Relaxed structures from a DFT study of these cases:
- MoCl5 adsorbed on a full inhibitor layer of pivalic acid (bound by tBuCOOH → C5H9O* + O* + ½ H2; 2.6 per nm²) on bare Mo(110)
- the reaction MoCl5 → MoCl4* + Cl* at a full inhibitor layer of pivalic acid (bound by tBuCOOH → C5H9O* + O* + ½ H2; 2.6 per nm²) on bare Mo(110)
- the reaction [O]* + MoCl5 → Cl* + [O]MoCl4* at a full inhibitor layer of pivalic acid (bound by tBuCOOH → C5H9O* + O* + ½ H2; 2.6 per nm²) on bare Mo(110)
- the reaction MoCl5 → MoCl5* (between the inhibitors) at a full inhibitor layer of pivalic acid (bound by tBuCOOH → C5H9O* + O* + ½ H2; 2.6 per nm²) on bare Mo(110)
- the reaction MoCl5 → MoCl4* + Cl* at a full inhibitor layer of pivalic acid (bound by tBuCOOH → C5H9O* + O* + ½ H2; 2.6 per nm²), less one molecule per cell, on bare Mo(110)

They can include metastable forms and reference structures, such as a clean host or a free molecule. Learned potentials proposed many of the starting structures, and made any amorphous part.

A slab (C20ClH36Mo88O7), relaxed in r2SCAN+rVV10 with the first 44 atoms held:
152
Lattice="12.9631 0 0 -6.1003 11.8623 0 0 0 27.5" pbc="T T F"
Mo 6.482 0 6
Mo 9.15 0.539 6
Mo 11.819 1.078 6
Mo 1.525 1.618 6
Mo 4.194 2.157 6
Mo 6.863 2.696 6
Mo 9.532 3.235 6
Mo -0.762 3.774 6
Mo 1.906 4.314 6
Mo 4.575 4.853 6
Mo 7.244 5.392 6
Mo -3.05 5.931 6
Mo -0.381 6.47 6
Mo 2.288 7.01 6
Mo 4.957 7.549 6
Mo 7.625 8.088 6
Mo -2.669 8.627 6
Mo 0 9.166 6
Mo 2.669 9.706 6
Mo 5.338 10.245 6
Mo -4.957 10.784 6
Mo -2.288 11.323 6
Mo 0 0 8.223
Mo 2.669 0.539 8.223
Mo 5.338 1.078 8.223
Mo 8.007 1.618 8.223
Mo 10.676 2.157 8.223
Mo 0.381 2.696 8.223
Mo 3.05 3.235 8.223
Mo 5.719 3.774 8.223
Mo 8.388 4.314 8.223
Mo -1.906 4.853 8.223
Mo 0.763 5.392 8.223
Mo 3.431 5.931 8.223
Mo 6.1 6.47 8.223
Mo 8.769 7.01 8.223
Mo -1.525 7.549 8.223
Mo 1.144 8.088 8.223
Mo 3.813 8.627 8.223
Mo 6.482 9.166 8.223
Mo -3.813 9.706 8.223
Mo -1.144 10.245 8.223
Mo 1.525 10.784 8.223
Mo 4.194 11.323 8.223
Mo 6.894 2.714 10.45
Mo -0.788 3.779 10.446
Mo 7.219 5.406 10.403
Mo -0.379 6.449 10.414
Mo 5.345 10.256 10.441
Mo -2.277 11.311 10.427
Mo 6.493 0.025 10.462
Mo 9.163 0.542 10.469
Mo 11.827 1.073 10.455
Mo 1.543 1.627 10.467
Mo 4.211 2.179 10.502
Mo 9.541 3.237 10.467
Mo 1.913 4.321 10.456
Mo 4.588 4.873 10.504
Mo 9.903 5.947 10.485
Mo 2.314 7.031 10.466
Mo 4.962 7.574 10.477
Mo 7.635 8.105 10.481
Mo -2.663 8.631 10.467
Mo -0.002 9.149 10.458
Mo 2.659 9.729 10.471
Mo -4.95 10.804 10.455
Mo 12.915 0.011 12.586
Mo 2.703 0.529 12.647
Mo 5.298 1.026 12.565
Mo 0.436 2.733 12.597
Mo -1.775 4.864 12.632
Mo 0.786 5.393 12.555
Mo 3.448 5.888 12.635
Mo 6.206 6.553 12.643
Mo 8.751 7.021 12.609
Mo -1.459 7.542 12.641
Mo 1.117 8.026 12.593
Mo 6.44 9.278 12.648
Mo -3.774 9.741 12.641
Mo -1.169 10.274 12.632
Mo 1.537 10.714 12.645
Mo 4.234 11.475 12.641
Mo 8.045 1.641 12.737
Mo 10.649 2.232 12.651
Mo 3.032 3.214 12.742
Mo 5.918 3.775 12.698
Mo 8.448 4.408 12.659
Mo 3.841 8.726 12.671
O 8.728 0.035 13.847
O 6.404 2.078 13.845
O 2.182 9.149 13.841
O 1.169 1.067 13.998
O 4.553 7.131 14.032
O -3.118 8.132 14.083
C 5.451 8.192 14.222
C -2.09 9.093 14.204
C 1.771 2.335 14.295
O 10.83 3.541 14.278
C 9.46 3.688 14.366
Cl 4.332 4.29 14.572
H 7.342 9.778 15.329
H 0.191 10.282 15.274
H -1.173 11.423 15.405
H 0.484 4.491 15.537
H 7.268 4.808 15.546
H 5.815 10.652 15.543
H -0.576 2.234 15.66
H 6.929 3.079 15.7
H 2.225 4.731 15.725
H -0.13 7.855 15.731
C 5.622 8.493 15.712
C -1.732 9.327 15.672
C 1.561 2.628 15.794
C 9.037 3.597 15.842
C -0.749 10.492 15.797
H 8.762 1.437 15.916
H 7.37 7.207 15.885
H 3.674 9.446 15.917
C 6.4 9.794 15.889
H -3.513 10.522 16.019
C 7.559 3.89 16.06
C 1.382 4.128 16.052
H -1.728 7.189 16.108
H 9.609 5.663 16.192
H 5.835 6.399 16.248
C -1.079 8.057 16.236
H 0.356 0.855 16.267
C 0.273 1.942 16.28
H 10.418 1.955 16.265
H 3.684 2.53 16.347
H 3.664 7.718 16.289
H 2.838 0.98 16.395
C 9.366 2.206 16.401
C 6.39 7.333 16.354
C 4.246 8.637 16.375
H -2.035 4.51 16.48
H -3.7 8.814 16.451
C -3.006 9.656 16.456
C 2.738 2.05 16.595
C 9.854 4.671 16.583
H -0.502 10.656 16.849
H 6.644 9.946 16.944
H 7.37 4.026 17.129
H 1.245 4.297 17.124
H 0.068 2.259 17.306
H -0.88 8.184 17.304
H 6.538 7.523 17.421
H 4.38 8.865 17.436
H 9.149 2.188 17.473
H -2.755 9.893 17.492
H 9.596 4.65 17.645
H 2.553 2.176 17.666

A slab (C15Cl5H27Mo89O6, net moment 1 μB), relaxed in r2SCAN+rVV10 with the first 44 atoms held:
142
Lattice="12.9631 0 0 -6.1003 11.8623 0 0 0 25" pbc="T T F"
Mo 6.482 0 6
Mo 9.15 0.539 6
Mo 11.819 1.078 6
Mo 1.525 1.618 6
Mo 4.194 2.157 6
Mo 6.863 2.696 6
Mo 9.532 3.235 6
Mo -0.762 3.774 6
Mo 1.906 4.314 6
Mo 4.575 4.853 6
Mo 7.244 5.392 6
Mo -3.05 5.931 6
Mo -0.381 6.47 6
Mo 2.288 7.01 6
Mo 4.957 7.549 6
Mo 7.625 8.088 6
Mo -2.669 8.627 6
Mo 0 9.166 6
Mo 2.669 9.706 6
Mo 5.338 10.245 6
Mo -4.957 10.784 6
Mo -2.288 11.323 6
Mo 0 0 8.223
Mo 2.669 0.539 8.223
Mo 5.338 1.078 8.223
Mo 8.007 1.618 8.223
Mo 10.676 2.157 8.223
Mo 0.381 2.696 8.223
Mo 3.05 3.235 8.223
Mo 5.719 3.774 8.223
Mo 8.388 4.314 8.223
Mo -1.906 4.853 8.223
Mo 0.763 5.392 8.223
Mo 3.431 5.931 8.223
Mo 6.1 6.47 8.223
Mo 8.769 7.01 8.223
Mo -1.525 7.549 8.223
Mo 1.144 8.088 8.223
Mo 3.813 8.627 8.223
Mo 6.482 9.166 8.223
Mo -3.813 9.706 8.223
Mo -1.144 10.245 8.223
Mo 1.525 10.784 8.223
Mo 4.194 11.323 8.223
Mo 9.516 3.219 10.436
Mo -0.762 3.756 10.427
Mo 4.594 4.873 10.428
Mo 7.236 5.4 10.417
Mo -0.005 9.161 10.438
Mo 2.66 9.724 10.449
Mo 5.345 10.262 10.429
Mo -2.28 11.308 10.418
Mo 6.504 0.024 10.486
Mo 9.177 0.565 10.501
Mo 11.841 1.076 10.483
Mo 1.541 1.617 10.474
Mo 4.204 2.166 10.469
Mo 6.881 2.715 10.485
Mo 1.915 4.309 10.472
Mo -3.05 5.962 10.462
Mo -0.359 6.472 10.451
Mo 2.294 7.013 10.48
Mo 4.957 7.552 10.487
Mo 7.623 8.102 10.489
Mo -2.672 8.636 10.479
Mo -4.952 10.801 10.458
Mo -1.907 4.815 12.509
Mo 2.712 0.542 12.642
Mo 5.288 1.016 12.559
Mo 3.063 3.293 12.627
Mo 5.748 3.778 12.63
Mo 8.414 4.401 12.609
Mo 0.72 5.416 12.627
Mo 6.104 6.477 12.647
Mo 8.756 7.02 12.616
Mo 1.208 8.124 12.648
Mo 3.9 8.724 12.605
Mo -3.753 9.723 12.645
Mo -1.108 10.229 12.64
Mo 1.509 10.713 12.569
Mo 6.859 11.814 12.577
Mo 10.725 2.225 12.684
Mo 0.423 2.772 12.712
Mo 3.409 5.885 12.68
Mo -1.426 7.568 12.71
Mo 6.489 9.248 12.653
Mo 4.183 11.389 12.655
Mo 8.051 1.667 12.977
O 6.234 2.236 13.81
O 1.881 6.599 13.819
O 2.629 11.766 13.859
O 1.221 1.107 14.05
O 4.621 7.105 14.023
O -3.1 8.166 14.069
C 2.067 2.232 14.234
C 5.319 8.341 14.24
C -2.143 9.181 14.239
Cl -1.014 5.776 14.584
Mo 9.9 3.911 14.836
Cl 8.094 5.665 14.79
Cl 11.702 2.307 14.941
H 4.169 3.699 15.221
H -1.61 11.648 15.316
H -0.132 10.676 15.431
H 5.205 10.908 15.4
Cl 8.428 2.206 15.519
H 1.878 4.708 15.502
H 3.164 9.498 15.507
H 6.826 10.194 15.527
H 4.469 2.004 15.616
C 2.354 2.586 15.712
C 5.203 8.748 15.706
C -1.97 9.536 15.718
H -3.938 10.468 15.732
C -1.139 10.812 15.842
C 3.854 2.868 15.869
C 5.8 10.14 15.907
H 3.255 7.794 15.997
H 0.53 3.741 16.12
C 1.611 3.863 16.139
H -0.276 8.206 16.057
C 3.72 8.775 16.113
H -3.918 8.806 16.342
C -3.364 9.745 16.32
H 2.533 0.54 16.414
H 5.575 6.723 16.422
H 7.021 7.742 16.354
H -1.85 7.495 16.485
C -1.262 8.413 16.483
H 0.901 1.202 16.574
C 1.964 1.439 16.642
C 5.954 7.735 16.578
H 4.068 3.163 16.899
H -1.032 11.089 16.894
H 5.82 10.387 16.971
Cl 10.255 4.546 17.111
H 1.899 4.109 17.165
H 3.635 9.079 17.159
H -3.282 10.122 17.342
H -1.124 8.723 17.522
H 5.824 7.989 17.633
H 2.185 1.725 17.673

A slab (C15Cl5H27Mo89O6, net moment 0.8 μB), relaxed in r2SCAN+rVV10 with the first 44 atoms held:
142
Lattice="12.9631 0 0 -6.1003 11.8623 0 0 0 25" pbc="T T F"
Mo 6.482 0 6
Mo 9.15 0.539 6
Mo 11.819 1.078 6
Mo 1.525 1.618 6
Mo 4.194 2.157 6
Mo 6.863 2.696 6
Mo 9.532 3.235 6
Mo -0.762 3.774 6
Mo 1.906 4.314 6
Mo 4.575 4.853 6
Mo 7.244 5.392 6
Mo -3.05 5.931 6
Mo -0.381 6.47 6
Mo 2.288 7.01 6
Mo 4.957 7.549 6
Mo 7.625 8.088 6
Mo -2.669 8.627 6
Mo 0 9.166 6
Mo 2.669 9.706 6
Mo 5.338 10.245 6
Mo -4.957 10.784 6
Mo -2.288 11.323 6
Mo 0 0 8.223
Mo 2.669 0.539 8.223
Mo 5.338 1.078 8.223
Mo 8.007 1.618 8.223
Mo 10.676 2.157 8.223
Mo 0.381 2.696 8.223
Mo 3.05 3.235 8.223
Mo 5.719 3.774 8.223
Mo 8.388 4.314 8.223
Mo -1.906 4.853 8.223
Mo 0.763 5.392 8.223
Mo 3.431 5.931 8.223
Mo 6.1 6.47 8.223
Mo 8.769 7.01 8.223
Mo -1.525 7.549 8.223
Mo 1.144 8.088 8.223
Mo 3.813 8.627 8.223
Mo 6.482 9.166 8.223
Mo -3.813 9.706 8.223
Mo -1.144 10.245 8.223
Mo 1.525 10.784 8.223
Mo 4.194 11.323 8.223
Mo -0.761 3.755 10.417
Mo -0.355 6.468 10.448
Mo -0.004 9.161 10.433
Mo 2.657 9.731 10.446
Mo 5.349 10.262 10.426
Mo -2.285 11.298 10.413
Mo 6.504 0.03 10.476
Mo 9.171 0.56 10.493
Mo 11.836 1.083 10.48
Mo 1.543 1.618 10.472
Mo 4.205 2.163 10.461
Mo 6.888 2.726 10.512
Mo 9.521 3.234 10.475
Mo 1.92 4.306 10.472
Mo 4.601 4.879 10.452
Mo 7.221 5.394 10.451
Mo -3.058 5.951 10.466
Mo 2.297 7.014 10.472
Mo 4.942 7.575 10.461
Mo 7.63 8.1 10.492
Mo -2.661 8.639 10.466
Mo -4.952 10.804 10.45
Mo 5.294 1.009 12.546
Mo -1.884 4.856 12.537
Mo 2.705 0.541 12.632
Mo 10.725 2.187 12.621
Mo 3.082 3.282 12.635
Mo 0.747 5.407 12.602
Mo 8.791 7.039 12.59
Mo 1.214 8.118 12.644
Mo 3.909 8.714 12.577
Mo 6.514 9.235 12.642
Mo -3.748 9.734 12.645
Mo -1.106 10.234 12.633
Mo 1.506 10.701 12.564
Mo 6.85 11.81 12.567
Mo 0.413 2.778 12.708
Mo 5.704 3.737 12.688
Mo 8.481 4.428 12.746
Mo 3.415 5.901 12.664
Mo 6.173 6.514 12.701
Mo -1.416 7.591 12.703
Mo 4.184 11.384 12.655
Mo 8.053 1.624 12.925
O 6.269 2.12 13.828
O 1.878 6.587 13.811
O 2.609 11.762 13.863
O 1.213 1.108 14.038
O 4.53 7.163 14.016
O -3.112 8.164 14.077
C 2.057 2.232 14.234
C 5.374 8.278 14.224
C -2.14 9.17 14.236
Cl 6.678 4.949 14.567
Cl -0.961 5.783 14.647
Mo 10.032 4.137 14.848
Cl 11.718 2.41 14.863
H 4.186 3.628 15.282
H -0.163 10.778 15.323
H -1.699 11.666 15.27
H 7.032 10.039 15.419
H 5.465 10.868 15.375
Cl 8.571 2.354 15.478
H 1.946 4.699 15.513
H 3.34 9.611 15.508
H 4.438 1.919 15.629
C 2.339 2.56 15.721
C 5.323 8.715 15.688
C -1.924 9.544 15.707
H -3.913 10.4 15.817
C -1.157 10.863 15.779
C 3.844 2.79 15.901
C 6.029 10.059 15.854
H 3.318 7.918 16.043
H -0.151 8.302 15.968
H 0.558 3.779 16.105
C 1.642 3.862 16.145
C 3.856 8.864 16.122
H 7.051 7.51 16.253
H 2.412 0.498 16.401
Cl 9.227 5.65 16.42
H -3.813 8.735 16.415
C -3.293 9.693 16.374
H 5.498 6.7 16.491
H -1.664 7.539 16.516
C -1.115 8.477 16.453
H 0.815 1.236 16.557
C 1.887 1.423 16.635
C 6.014 7.659 16.559
H -1.013 11.158 16.822
H 4.055 3.049 16.942
H 6.128 10.302 16.915
H 1.925 4.094 17.175
H 3.818 9.202 17.161
H -3.175 10.071 17.392
H -0.924 8.828 17.471
H 6.004 7.979 17.603
H 2.116 1.687 17.67

A slab (C15Cl5H27Mo89O6, net moment 0.9 μB), relaxed in r2SCAN+rVV10 with the first 44 atoms held:
142
Lattice="12.9631 0 0 -6.1003 11.8623 0 0 0 25" pbc="T T F"
Mo 6.482 0 6
Mo 9.15 0.539 6
Mo 11.819 1.078 6
Mo 1.525 1.618 6
Mo 4.194 2.157 6
Mo 6.863 2.696 6
Mo 9.532 3.235 6
Mo -0.762 3.774 6
Mo 1.906 4.314 6
Mo 4.575 4.853 6
Mo 7.244 5.392 6
Mo -3.05 5.931 6
Mo -0.381 6.47 6
Mo 2.288 7.01 6
Mo 4.957 7.549 6
Mo 7.625 8.088 6
Mo -2.669 8.627 6
Mo 0 9.166 6
Mo 2.669 9.706 6
Mo 5.338 10.245 6
Mo -4.957 10.784 6
Mo -2.288 11.323 6
Mo 0 0 8.223
Mo 2.669 0.539 8.223
Mo 5.338 1.078 8.223
Mo 8.007 1.618 8.223
Mo 10.676 2.157 8.223
Mo 0.381 2.696 8.223
Mo 3.05 3.235 8.223
Mo 5.719 3.774 8.223
Mo 8.388 4.314 8.223
Mo -1.906 4.853 8.223
Mo 0.763 5.392 8.223
Mo 3.431 5.931 8.223
Mo 6.1 6.47 8.223
Mo 8.769 7.01 8.223
Mo -1.525 7.549 8.223
Mo 1.144 8.088 8.223
Mo 3.813 8.627 8.223
Mo 6.482 9.166 8.223
Mo -3.813 9.706 8.223
Mo -1.144 10.245 8.223
Mo 1.525 10.784 8.223
Mo 4.194 11.323 8.223
Mo 9.517 3.217 10.437
Mo -0.761 3.754 10.427
Mo 4.592 4.874 10.434
Mo 7.235 5.399 10.419
Mo -0.363 6.468 10.448
Mo -0.005 9.157 10.433
Mo 2.658 9.722 10.449
Mo 5.343 10.263 10.427
Mo -2.274 11.308 10.418
Mo 6.505 0.028 10.485
Mo 9.175 0.563 10.5
Mo 11.842 1.078 10.484
Mo 1.542 1.614 10.473
Mo 4.203 2.17 10.471
Mo 6.881 2.717 10.483
Mo 1.913 4.308 10.478
Mo -3.052 5.962 10.461
Mo 2.293 7.012 10.481
Mo 4.955 7.553 10.49
Mo 7.624 8.104 10.491
Mo -2.672 8.638 10.48
Mo -4.947 10.804 10.455
Mo -1.909 4.821 12.505
Mo 2.714 0.547 12.635
Mo 5.29 1.025 12.557
Mo 3.052 3.288 12.637
Mo 5.738 3.775 12.638
Mo 8.409 4.404 12.605
Mo 0.72 5.413 12.63
Mo 8.763 7.022 12.622
Mo 1.206 8.117 12.644
Mo 3.902 8.722 12.605
Mo 6.493 9.249 12.643
Mo -3.747 9.718 12.649
Mo -1.117 10.241 12.632
Mo 1.507 10.708 12.565
Mo 6.856 11.812 12.574
Mo 10.715 2.222 12.675
Mo 0.417 2.777 12.732
Mo 3.411 5.883 12.687
Mo 6.107 6.478 12.653
Mo -1.417 7.57 12.711
Mo 4.185 11.391 12.65
Mo 8.049 1.659 12.976
O 6.241 2.243 13.818
O 1.878 6.598 13.819
O 2.624 11.76 13.854
O 4.622 7.115 14.033
O 1.229 1.05 14.05
O -3.153 8.212 14.093
C 5.338 8.339 14.233
C -2.084 9.115 14.237
C 2.038 2.198 14.252
Cl -1.041 5.793 14.589
Mo 9.907 3.936 14.822
Cl 8.079 5.665 14.786
Cl -1.208 2.387 14.899
H -0.779 11.322 15.162
H 4.499 2.73 15.401
H 2.823 4.589 15.396
H 5.251 10.923 15.371
Cl 8.465 2.199 15.504
H 3.217 9.509 15.531
H 0.259 9.936 15.542
H 6.876 10.215 15.465
H -3.413 11.022 15.521
C 2.352 2.484 15.742
C 5.259 8.764 15.697
C -1.868 9.498 15.703
H 4.023 1.079 15.793
C -0.672 10.443 15.813
H 1.139 4.297 15.853
C 5.858 10.16 15.869
C 3.823 2.129 16.01
C 2.169 3.979 16.027
H 3.32 7.811 16.044
C 3.785 8.794 16.137
H -3.98 9.493 16.212
C -3.146 10.196 16.186
H 7.102 7.789 16.324
H 5.672 6.748 16.421
H -0.655 7.811 16.354
H 1.44 0.625 16.467
H -2.401 7.528 16.497
C 6.037 7.767 16.564
C -1.613 8.276 16.59
C 1.475 1.685 16.714
H 0.455 2.061 16.75
H -0.574 10.81 16.837
H 5.904 10.417 16.931
H 4.059 2.313 17.062
H 2.423 4.183 17.07
Cl 10.242 4.536 17.112
H 3.722 9.114 17.18
H -3.001 10.596 17.192
H 5.92 8.025 17.619
H -1.577 8.598 17.634
H 1.895 1.786 17.717

A slab (C15Cl5H27Mo89O6, net moment 1 μB), relaxed in r2SCAN+rVV10 with the first 44 atoms held:
142
Lattice="12.9631 0 0 -6.1003 11.8623 0 0 0 25" pbc="T T F"
Mo 6.482 0 6
Mo 9.15 0.539 6
Mo 11.819 1.078 6
Mo 1.525 1.618 6
Mo 4.194 2.157 6
Mo 6.863 2.696 6
Mo 9.532 3.235 6
Mo -0.762 3.774 6
Mo 1.906 4.314 6
Mo 4.575 4.853 6
Mo 7.244 5.392 6
Mo -3.05 5.931 6
Mo -0.381 6.47 6
Mo 2.288 7.01 6
Mo 4.957 7.549 6
Mo 7.625 8.088 6
Mo -2.669 8.627 6
Mo 0 9.166 6
Mo 2.669 9.706 6
Mo 5.338 10.245 6
Mo -4.957 10.784 6
Mo -2.288 11.323 6
Mo 0 0 8.223
Mo 2.669 0.539 8.223
Mo 5.338 1.078 8.223
Mo 8.007 1.618 8.223
Mo 10.676 2.157 8.223
Mo 0.381 2.696 8.223
Mo 3.05 3.235 8.223
Mo 5.719 3.774 8.223
Mo 8.388 4.314 8.223
Mo -1.906 4.853 8.223
Mo 0.763 5.392 8.223
Mo 3.431 5.931 8.223
Mo 6.1 6.47 8.223
Mo 8.769 7.01 8.223
Mo -1.525 7.549 8.223
Mo 1.144 8.088 8.223
Mo 3.813 8.627 8.223
Mo 6.482 9.166 8.223
Mo -3.813 9.706 8.223
Mo -1.144 10.245 8.223
Mo 1.525 10.784 8.223
Mo 4.194 11.323 8.223
Mo 9.512 3.219 10.439
Mo -0.763 3.755 10.426
Mo 4.589 4.869 10.43
Mo 7.231 5.4 10.423
Mo -0.366 6.466 10.443
Mo -0.003 9.156 10.429
Mo 5.352 10.264 10.43
Mo -2.273 11.309 10.417
Mo 6.508 0.029 10.482
Mo 9.175 0.564 10.5
Mo 11.84 1.078 10.484
Mo 1.542 1.616 10.471
Mo 4.203 2.166 10.47
Mo 6.88 2.717 10.485
Mo 1.91 4.306 10.472
Mo -3.054 5.962 10.463
Mo 2.294 7.015 10.48
Mo 4.954 7.555 10.498
Mo 7.628 8.103 10.493
Mo -2.674 8.638 10.478
Mo 2.665 9.725 10.453
Mo -4.945 10.805 10.46
Mo -1.911 4.816 12.507
Mo 2.714 0.538 12.643
Mo 5.29 1.024 12.558
Mo 3.052 3.284 12.633
Mo 5.737 3.771 12.639
Mo 8.406 4.408 12.617
Mo 0.713 5.405 12.623
Mo 6.109 6.489 12.647
Mo 8.773 7.02 12.626
Mo 1.205 8.114 12.637
Mo 3.911 8.726 12.612
Mo 6.476 9.254 12.649
Mo -1.115 10.251 12.612
Mo 1.503 10.711 12.57
Mo 6.856 11.822 12.575
Mo 10.714 2.226 12.682
Mo 0.412 2.771 12.723
Mo 3.4 5.869 12.675
Mo -1.412 7.57 12.708
Mo -3.74 9.723 12.654
Mo 4.188 11.383 12.654
Mo 8.04 1.663 12.973
O 6.239 2.237 13.821
O 1.868 6.588 13.808
O 2.624 11.771 13.847
O 1.227 1.069 14.049
O 4.526 7.127 14.007
O -3.182 8.268 14.104
C 2.046 2.212 14.248
C 5.446 8.171 14.229
C -2.021 9.07 14.231
Cl -1.051 5.801 14.588
Mo 9.924 3.93 14.835
Cl 8.135 5.679 14.809
Cl -1.209 2.359 14.911
H -0.205 10.926 15.188
H 4.372 3.197 15.369
H 2.39 4.694 15.441
H 6.953 10.102 15.379
Cl 8.459 2.209 15.507
H 0.438 9.306 15.529
H 4.448 10.434 15.512
H -2.675 11.374 15.452
H 4.261 1.479 15.733
C 2.329 2.527 15.738
C 5.496 8.523 15.719
H 3.37 9.039 15.721
C -1.733 9.44 15.693
C -0.329 10.032 15.816
H 0.806 4.084 15.94
H 7.66 8.546 15.863
C 3.844 2.457 15.979
C 6.816 9.222 16.023
C 4.327 9.476 16.025
C 1.882 3.959 16.069
H -3.768 10.121 16.057
C -2.75 10.506 16.11
H 1.78 0.523 16.437
H 6.111 6.523 16.355
H 4.369 6.812 16.462
H -1.024 7.549 16.526
H -2.785 7.685 16.483
C 5.351 7.269 16.589
C -1.859 8.24 16.639
C 1.61 1.566 16.691
H 0.535 1.739 16.702
H -0.145 10.335 16.85
H 4.061 2.676 17.027
H 2.125 4.177 17.112
Cl 10.283 4.503 17.129
H 6.836 9.566 17.06
H 4.282 9.671 17.1
H -2.558 10.832 17.136
H 5.465 7.547 17.639
H 1.983 1.737 17.703
H -1.85 8.6 17.67

A slab (C15Cl5H27Mo89O6, net moment 0.7 μB), relaxed in r2SCAN+rVV10 with the first 44 atoms held:
142
Lattice="12.9631 0 0 -6.1003 11.8623 0 0 0 25" pbc="T T F"
Mo 6.482 0 6
Mo 9.15 0.539 6
Mo 11.819 1.078 6
Mo 1.525 1.618 6
Mo 4.194 2.157 6
Mo 6.863 2.696 6
Mo 9.532 3.235 6
Mo -0.762 3.774 6
Mo 1.906 4.314 6
Mo 4.575 4.853 6
Mo 7.244 5.392 6
Mo -3.05 5.931 6
Mo -0.381 6.47 6
Mo 2.288 7.01 6
Mo 4.957 7.549 6
Mo 7.625 8.088 6
Mo -2.669 8.627 6
Mo 0 9.166 6
Mo 2.669 9.706 6
Mo 5.338 10.245 6
Mo -4.957 10.784 6
Mo -2.288 11.323 6
Mo 0 0 8.223
Mo 2.669 0.539 8.223
Mo 5.338 1.078 8.223
Mo 8.007 1.618 8.223
Mo 10.676 2.157 8.223
Mo 0.381 2.696 8.223
Mo 3.05 3.235 8.223
Mo 5.719 3.774 8.223
Mo 8.388 4.314 8.223
Mo -1.906 4.853 8.223
Mo 0.763 5.392 8.223
Mo 3.431 5.931 8.223
Mo 6.1 6.47 8.223
Mo 8.769 7.01 8.223
Mo -1.525 7.549 8.223
Mo 1.144 8.088 8.223
Mo 3.813 8.627 8.223
Mo 6.482 9.166 8.223
Mo -3.813 9.706 8.223
Mo -1.144 10.245 8.223
Mo 1.525 10.784 8.223
Mo 4.194 11.323 8.223
Mo -0.78 3.765 10.433
Mo 1.918 4.321 10.449
Mo 4.597 4.876 10.421
Mo 7.252 5.398 10.44
Mo -0.362 6.466 10.437
Mo -0.001 9.161 10.407
Mo -4.933 10.788 10.445
Mo -2.289 11.302 10.413
Mo 6.503 0.029 10.473
Mo 9.182 0.566 10.516
Mo 11.838 1.057 10.49
Mo 1.519 1.619 10.475
Mo 4.204 2.169 10.452
Mo 6.888 2.72 10.485
Mo 9.524 3.226 10.475
Mo -3.061 5.952 10.46
Mo 2.297 7.017 10.476
Mo 4.958 7.559 10.487
Mo 7.629 8.107 10.498
Mo -2.665 8.618 10.488
Mo 2.667 9.73 10.451
Mo 5.364 10.262 10.457
Mo 5.265 1.027 12.536
Mo 2.695 0.55 12.622
Mo 0.476 2.762 12.629
Mo 3.09 3.305 12.606
Mo 5.757 3.794 12.624
Mo 8.404 4.414 12.627
Mo -1.873 4.841 12.552
Mo 0.711 5.4 12.617
Mo 3.415 5.896 12.645
Mo 6.108 6.5 12.635
Mo -1.465 7.603 12.622
Mo 1.181 8.11 12.626
Mo 3.91 8.74 12.624
Mo -1.132 10.248 12.625
Mo 1.478 10.715 12.551
Mo -0.004 0.02 12.659
Mo 8.81 7.003 12.659
Mo 6.489 9.243 12.663
Mo -3.788 9.738 12.669
Mo 4.148 11.336 12.695
Mo 10.731 2.283 12.764
Mo 7.992 1.672 12.949
O 6.19 2.23 13.808
O 1.862 6.581 13.791
O 2.515 11.773 13.842
O 4.498 7.115 14.007
O 1.247 1.194 14.093
O -3.075 8.215 14.127
C 2.149 2.26 14.203
C 5.463 8.116 14.231
C -2.041 9.15 14.233
Cl 11.378 0.573 14.593
Cl -0.91 5.325 14.78
Mo 10.159 3.618 14.885
Cl 8.591 5.475 14.882
H 3.898 4.174 15.131
H -0.92 11.447 15.194
H 0.345 10.205 15.291
Cl 8.372 2.197 15.505
H 2.266 4.753 15.541
H 6.718 10.205 15.483
H 4.524 1.789 15.626
C 2.492 2.582 15.662
C 5.545 8.385 15.731
H 7.667 8.727 15.693
C -1.656 9.441 15.687
H 4.135 10.061 15.671
C -0.6 10.547 15.727
C 3.027 4.009 15.785
H -0.153 7.871 15.847
H -3.538 10.544 15.9
H 3.271 0.58 15.963
H 3.379 8.48 15.953
C 6.764 9.248 16.013
C 3.576 1.61 16.138
H 0.438 3.068 16.15
H 6.531 6.487 16.167
C 4.255 9.097 16.171
H 4.773 6.449 16.365
H -1.778 7.375 16.363
C -1.063 8.198 16.356
H 0.883 1.409 16.547
C 1.243 2.438 16.524
C 5.665 7.062 16.497
C -2.912 9.851 16.467
H -3.511 8.972 16.7
H 3.366 4.182 16.81
H -0.397 10.835 16.762
Cl 11.001 3.178 17.031
H 6.848 9.464 17.081
H 3.735 1.736 17.213
H 4.286 9.277 17.249
H -0.807 8.437 17.392
H -2.63 10.33 17.407
H 1.46 2.751 17.548
H 5.783 7.269 17.563
